Relaxed surfaces of VNiB (Pnma)

Miller indices refer to the conventional cell with roughly a = 5.7 Å, b = 3.0 Å, c = 6.6 Å. A slab's termination, or an adsorbate's site, needn't be the most stable one. Unless it was free, the lattice is the bulk crystal's, which may come from another functional.

A (001) slab with CO added as an adsorbate (B16CNi16OV16), relaxed in RPBE with the first 34 atoms held:
50
Lattice="-6.3768 0 0 -3.1884 -5.646 0 0 0 26.6055" pbc="T T F"
V -5.58 -2.807 6.157
V -2.391 -2.807 6.157
B -7.174 -4.238 6.457
B -3.985 -4.238 6.457
Ni -3.985 -0.815 6.707
Ni -0.797 -0.815 6.707
Ni -8.768 -4.845 7.549
Ni -5.58 -4.845 7.549
B -5.58 -1.307 7.944
B -2.391 -1.307 7.944
V -7.174 -2.955 8.297
V -3.985 -2.955 8.297
V -3.985 -0.152 9.309
V -0.797 -0.152 9.309
B -5.58 -4.183 9.572
B -2.391 -4.183 9.572
Ni -5.58 -1.986 10.025
Ni -2.391 -1.986 10.025
Ni -7.174 -3.638 10.811
Ni -3.985 -3.638 10.811
B -7.174 -1.468 11.265
B -3.985 -1.468 11.265
V -8.768 -5.482 11.536
V -5.58 -5.482 11.536
V -5.58 -2.659 12.569
V -2.391 -2.659 12.569
B -7.174 -4.291 12.841
B -3.985 -4.291 12.841
Ni -3.985 -0.815 13.295
Ni -0.797 -0.815 13.295
Ni -8.768 -4.809 14.08
Ni -5.58 -4.809 14.08
B -5.58 -1.36 14.534
B -2.391 -1.36 14.534
V -7.168 -2.97 14.802
V -3.983 -2.982 14.786
V -3.985 -0.143 15.788
V -0.796 -0.129 15.79
B -5.547 -4.151 16.194
B -2.392 -4.151 16.178
Ni -5.532 -2.032 16.573
Ni -2.41 -2.031 16.563
Ni -7.165 -3.656 17.357
Ni -3.956 -3.63 17.467
B -7.16 -1.509 17.535
B -3.971 -1.384 17.634
V -8.878 -5.628 18.042
V -5.502 -5.642 18.021
C -3.918 -4.841 19.15
O -4.947 -4.817 19.871

A (001) slab with CO added as an adsorbate (B16CNi16OV16), relaxed in RPBE with the first 34 atoms held:
50
Lattice="-6.3768 0 0 -3.1884 -5.646 0 0 0 26.6055" pbc="T T F"
V -5.58 -2.807 6.157
V -2.391 -2.807 6.157
B -7.174 -4.238 6.457
B -3.985 -4.238 6.457
Ni -3.985 -0.815 6.707
Ni -0.797 -0.815 6.707
Ni -8.768 -4.845 7.549
Ni -5.58 -4.845 7.549
B -5.58 -1.307 7.944
B -2.391 -1.307 7.944
V -7.174 -2.955 8.297
V -3.985 -2.955 8.297
V -3.985 -0.152 9.309
V -0.797 -0.152 9.309
B -5.58 -4.183 9.572
B -2.391 -4.183 9.572
Ni -5.58 -1.986 10.025
Ni -2.391 -1.986 10.025
Ni -7.174 -3.638 10.811
Ni -3.985 -3.638 10.811
B -7.174 -1.468 11.265
B -3.985 -1.468 11.265
V -8.768 -5.482 11.536
V -5.58 -5.482 11.536
V -5.58 -2.659 12.569
V -2.391 -2.659 12.569
B -7.174 -4.291 12.841
B -3.985 -4.291 12.841
Ni -3.985 -0.815 13.295
Ni -0.797 -0.815 13.295
Ni -8.768 -4.809 14.08
Ni -5.58 -4.809 14.08
B -5.58 -1.36 14.534
B -2.391 -1.36 14.534
V -7.172 -2.982 14.776
V -3.984 -2.967 14.858
V -3.987 -0.168 15.739
V -0.787 -0.148 15.771
B -5.564 -4.181 16.183
B -2.389 -4.148 16.166
Ni -5.652 -2.034 16.585
Ni -2.303 -2.013 16.618
Ni -7.153 -3.703 17.367
Ni -3.978 -3.681 17.418
B -3.992 -1.556 17.566
B -0.801 -1.204 17.738
V -8.601 -5.616 17.974
V -2.647 -0.003 18.125
C -0.731 -0.082 18.946
O -4.896 -5.506 19.796
